Relaxed structures: R-3m Bi2Te2Se(0001) on R3m InGaZnO4(11-20)

6 cells of Bi2Te2Se(0001) on 2 of InGaZnO4(11-20), with [2-1-10] along [1-10-1]; the film is strained by +2.7% and −0.6% in the plane and −0.1% along its normal. The learned potential PET-MAD placed the film on the substrate, for up to three pairs of terminations. DFT then relaxed up to 6 Å on each side of the interface, with the rest of the substrate held and the rest of the film rigid, and the same atoms of each slab alone.

The interface (36 Bi, 22 Ga, 22 In, 88 O, 18 Se, 36 Te and 22 Zn atoms), relaxed in r2SCAN+rVV10:
244
Lattice="1.911 8.5737 0 -11.4659 0 0 0 0 60.48" pbc="T T F"
O -7.577 4.18 6.751
O -1.844 4.18 6.751
O -7.63 7.833 6.781
O -1.897 7.833 6.781
O -5.42 2.14 6.862
O 0.313 2.14 6.862
O -9.683 5.733 6.894
O -3.95 5.733 6.894
In -9.531 3.436 7.009
In -3.798 3.436 7.009
Ga -7.837 6.018 7.023
Ga -2.104 6.018 7.023
Zn -11.1 0.28 7.12
Zn -5.367 0.28 7.12
O -8.553 2 8.422
O -2.82 2 8.422
In -6.665 3.05 8.422
In -0.932 3.05 8.422
O -4.706 8.067 8.39
O 1.027 8.067 8.39
Zn -6.638 8.566 8.403
Zn -0.905 8.566 8.403
Ga -4.809 6.088 8.503
Ga 0.924 6.088 8.503
O -6.696 6.097 8.567
O -0.963 6.097 8.567
O -4.853 4.138 8.735
O 0.88 4.138 8.735
O -7.678 4.095 10.146
O -1.945 4.095 10.146
O -7.597 8.072 10.116
O -1.864 8.072 10.116
O -5.755 1.94 10.152
O -0.022 1.94 10.152
In -9.554 2.963 10.179
In -3.821 2.963 10.179
Ga -7.65 6.053 10.183
Ga -1.917 6.053 10.183
O -9.55 6.177 10.161
O -3.817 6.177 10.161
Zn -9.534 8.552 10.172
Zn -3.801 8.552 10.172
Zn -8.599 0.006 11.808
Zn -2.867 0.006 11.808
O -8.599 1.974 11.808
O -2.867 1.974 11.808
In -6.688 3.033 11.808
In -0.956 3.033 11.808
O -10.51 4.107 11.808
O -4.777 4.107 11.808
O -6.688 6.074 11.808
Ga -4.777 6.055 11.808
O -0.956 6.074 11.808
Ga 0.956 6.055 11.808
O -4.777 8.024 11.808
O 0.956 8.024 11.808
Zn -5.733 0.006 13.463
Zn 0 0.006 13.463
O -5.733 1.974 13.463
O 0 1.974 13.463
In -9.555 3.033 13.463
In -3.822 3.033 13.463
O -7.644 4.107 13.463
O -1.911 4.107 13.463
O -9.555 6.074 13.463
Ga -7.644 6.055 13.463
O -3.822 6.074 13.463
Ga -1.911 6.055 13.463
O -7.644 8.024 13.463
O -1.911 8.024 13.463
Zn -8.599 0.006 15.118
Zn -2.867 0.006 15.118
O -8.599 1.974 15.118
O -2.867 1.974 15.118
In -6.688 3.033 15.118
In -0.956 3.033 15.118
O -10.51 4.107 15.118
O -4.777 4.107 15.118
O -6.688 6.074 15.118
Ga -4.777 6.055 15.118
O -0.956 6.074 15.118
Ga 0.956 6.055 15.118
O -4.777 8.024 15.118
O 0.956 8.024 15.118
Zn -5.733 0.006 16.773
Zn 0 0.006 16.773
O -5.733 1.974 16.773
O 0 1.974 16.773
In -9.555 3.033 16.773
In -3.822 3.033 16.773
O -7.644 4.107 16.773
O -1.911 4.107 16.773
O -9.555 6.074 16.773
Ga -7.644 6.055 16.773
O -3.822 6.074 16.773
Ga -1.911 6.055 16.773
O -7.644 8.024 16.773
O -1.911 8.024 16.773
Zn -8.599 0.006 18.428
Zn -2.867 0.006 18.428
O -8.599 1.974 18.428
O -2.867 1.974 18.428
In -6.688 3.033 18.428
In -0.956 3.033 18.428
O -10.51 4.107 18.428
O -4.777 4.107 18.428
O -6.688 6.074 18.428
Ga -4.777 6.055 18.428
O -0.956 6.074 18.428
Ga 0.956 6.055 18.428
O -4.777 8.024 18.428
O 0.956 8.024 18.428
Ga -7.652 6.052 20.048
O -0.023 1.947 20.086
O -5.753 1.95 20.078
In -9.553 2.971 20.06
In -3.821 2.969 20.062
O -7.673 4.096 20.09
O -1.941 4.093 20.09
Ga -1.918 6.051 20.052
O -9.552 6.164 20.076
O -3.815 6.161 20.07
O -7.61 8.068 20.108
O -1.867 8.061 20.121
Zn -9.539 8.562 20.06
Zn -3.797 8.566 20.061
O -4.834 4.133 21.54
O 0.895 4.129 21.534
O -6.683 6.106 21.653
Ga -4.798 6.085 21.725
O -0.96 6.08 21.669
Ga 0.927 6.077 21.731
Zn -8.546 0.019 21.794
Zn -2.827 0.01 21.826
O -8.571 2.013 21.822
O -2.839 2.001 21.823
In -6.667 3.036 21.798
In -0.942 3.042 21.797
O -4.715 8.064 21.815
O 1.009 8.056 21.826
Zn -11.138 0.283 23.092
Zn -5.417 0.208 23.157
Ga -7.812 6.024 23.196
Ga -2.079 6.013 23.216
O -5.464 2.079 23.342
In -9.524 3.417 23.258
In -3.824 3.395 23.26
O -9.663 5.751 23.339
O -3.92 5.794 23.331
O 0.265 2.134 23.372
O -7.635 7.868 23.394
O -7.54 4.194 23.452
O -1.863 4.154 23.458
O -1.861 7.839 23.464
Te -1.718 0.965 25.948
Te -0.686 5.302 26.033
Te -9.008 2.391 26.121
Te -4.894 3.864 26.105
Te -3.977 8.116 26.063
Te -8.064 6.677 26.198
Bi -4.17 1.417 27.742
Bi -0.078 2.793 27.729
Bi -3.157 5.694 27.759
Bi 0.863 7.177 27.801
Bi -7.433 4.297 27.887
Bi -6.356 8.518 27.884
Se -10.759 0.533 29.645
Se -2.481 3.339 29.616
Se -9.792 4.767 29.616
Se -5.643 6.206 29.633
Se -1.511 7.636 29.648
Se -6.581 1.874 29.661
Bi -1.748 0.933 31.465
Bi -9.074 2.362 31.465
Bi -4.933 3.791 31.465
Bi -0.793 5.22 31.465
Bi -8.118 6.649 31.465
Bi -3.978 8.078 31.465
Te -4.208 1.394 33.206
Te -0.067 2.822 33.206
Te -7.393 4.252 33.206
Te -3.252 5.68 33.206
Te 0.888 7.109 33.206
Te -6.437 8.538 33.206
Te -10.741 0.488 36.351
Te -6.6 1.917 36.351
Te -2.46 3.345 36.351
Te -9.785 4.774 36.351
Te -5.645 6.203 36.351
Te -1.504 7.632 36.351
Bi -1.736 0.948 38.092
Bi -9.061 2.377 38.092
Bi -4.921 3.806 38.092
Bi -0.78 5.235 38.092
Bi -8.106 6.663 38.092
Bi -3.966 8.092 38.092
Se -4.183 1.417 39.929
Se -0.043 2.846 39.929
Se -7.368 4.275 39.929
Se -3.227 5.704 39.929
Se 0.913 7.133 39.929
Se -6.413 8.562 39.929
Bi -10.773 0.457 41.765
Bi -6.632 1.886 41.765
Bi -2.491 3.315 41.765
Bi -9.817 4.744 41.765
Bi -5.676 6.173 41.765
Bi -1.536 7.601 41.765
Te -1.766 0.917 43.507
Te -9.091 2.346 43.507
Te -4.951 3.775 43.507
Te -0.81 5.204 43.507
Te -8.136 6.633 43.507
Te -3.995 8.062 43.507
Te -8.299 0.011 46.651
Te -4.159 1.44 46.651
Te -0.018 2.869 46.651
Te -7.343 4.298 46.651
Te -3.203 5.727 46.651
Te 0.937 7.156 46.651
Bi -10.76 0.471 48.393
Bi -6.62 1.9 48.393
Bi -2.479 3.329 48.393
Bi -9.805 4.758 48.393
Bi -5.664 6.187 48.393
Bi -1.524 7.616 48.393
Se -1.766 0.92 50.207
Se -9.091 2.349 50.207
Se -4.95 3.777 50.207
Se -0.81 5.206 50.207
Se -8.135 6.635 50.207
Se -3.995 8.064 50.207
Bi -4.229 1.373 52.038
Bi -0.089 2.802 52.038
Bi -7.414 4.231 52.038
Bi -3.274 5.66 52.038
Bi 0.867 7.089 52.038
Bi -6.459 8.518 52.038
Te -10.835 0.401 53.771
Te -6.695 1.83 53.771
Te -2.554 3.259 53.771
Te -9.88 4.688 53.771
Te -5.739 6.117 53.771
Te -1.599 7.546 53.771

The strained slab of R-3m Bi2Te2Se(0001) alone (36 Bi, 18 Se and 36 Te atoms), relaxed in r2SCAN+rVV10:
90
Lattice="1.911 8.5737 0 -11.4659 0 0 0 0 40.96" pbc="T T F"
Te -1.694 0.993 6.642
Te -9.022 2.425 6.638
Te -4.874 3.852 6.64
Te -0.736 5.279 6.641
Te -8.063 6.71 6.637
Te -3.919 8.136 6.641
Bi -8.3 0.021 8.37
Bi -4.158 1.451 8.376
Bi -0.019 2.88 8.375
Bi -7.345 4.31 8.368
Bi -3.201 5.737 8.374
Bi 0.939 7.164 8.371
Se -10.762 0.472 10.201
Se -6.625 1.906 10.2
Se -2.481 3.333 10.204
Se -9.805 4.762 10.204
Se -5.667 6.19 10.202
Se -1.523 7.618 10.203
Bi -1.77 0.921 12.017
Bi -9.095 2.35 12.017
Bi -4.955 3.779 12.017
Bi -0.815 5.208 12.017
Bi -8.14 6.637 12.017
Bi -3.999 8.066 12.017
Te -4.229 1.382 13.758
Te -0.089 2.811 13.758
Te -7.414 4.24 13.758
Te -3.274 5.669 13.758
Te 0.867 7.098 13.758
Te -6.459 8.527 13.758
Te -10.762 0.476 16.903
Te -6.622 1.905 16.903
Te -2.481 3.334 16.903
Te -9.807 4.763 16.903
Te -5.666 6.192 16.903
Te -1.526 7.621 16.903
Bi -1.758 0.936 18.645
Bi -9.083 2.365 18.645
Bi -4.943 3.794 18.645
Bi -0.802 5.223 18.645
Bi -8.128 6.652 18.645
Bi -3.987 8.081 18.645
Se -4.205 1.406 20.481
Se -0.064 2.835 20.481
Se -7.39 4.263 20.481
Se -3.249 5.693 20.481
Se 0.891 7.121 20.481
Se -6.434 8.55 20.481
Bi -10.794 0.445 22.317
Bi -6.654 1.874 22.317
Bi -2.513 3.303 22.317
Bi -9.839 4.732 22.317
Bi -5.698 6.161 22.317
Bi -1.558 7.59 22.317
Te -1.788 0.906 24.059
Te -9.113 2.335 24.059
Te -4.973 3.764 24.059
Te -0.832 5.192 24.059
Te -8.157 6.622 24.059
Te -4.017 8.05 24.059
Te -8.321 0 27.203
Te -4.18 1.429 27.203
Te -0.04 2.858 27.203
Te -7.365 4.287 27.203
Te -3.225 5.715 27.203
Te 0.916 7.144 27.203
Bi -10.782 0.46 28.945
Bi -6.641 1.889 28.945
Bi -2.501 3.318 28.945
Bi -9.826 4.747 28.945
Bi -5.686 6.176 28.945
Bi -1.545 7.605 28.945
Se -1.787 0.908 30.76
Se -9.113 2.337 30.76
Se -4.972 3.766 30.76
Se -0.832 5.195 30.76
Se -8.157 6.624 30.76
Se -4.017 8.053 30.76
Bi -4.251 1.361 32.59
Bi -0.11 2.79 32.59
Bi -7.436 4.219 32.59
Bi -3.295 5.648 32.59
Bi 0.845 7.077 32.59
Bi -6.48 8.506 32.59
Te -10.857 0.39 34.323
Te -6.716 1.819 34.323
Te -2.576 3.247 34.323
Te -9.901 4.676 34.323
Te -5.761 6.105 34.323
Te -1.62 7.534 34.323
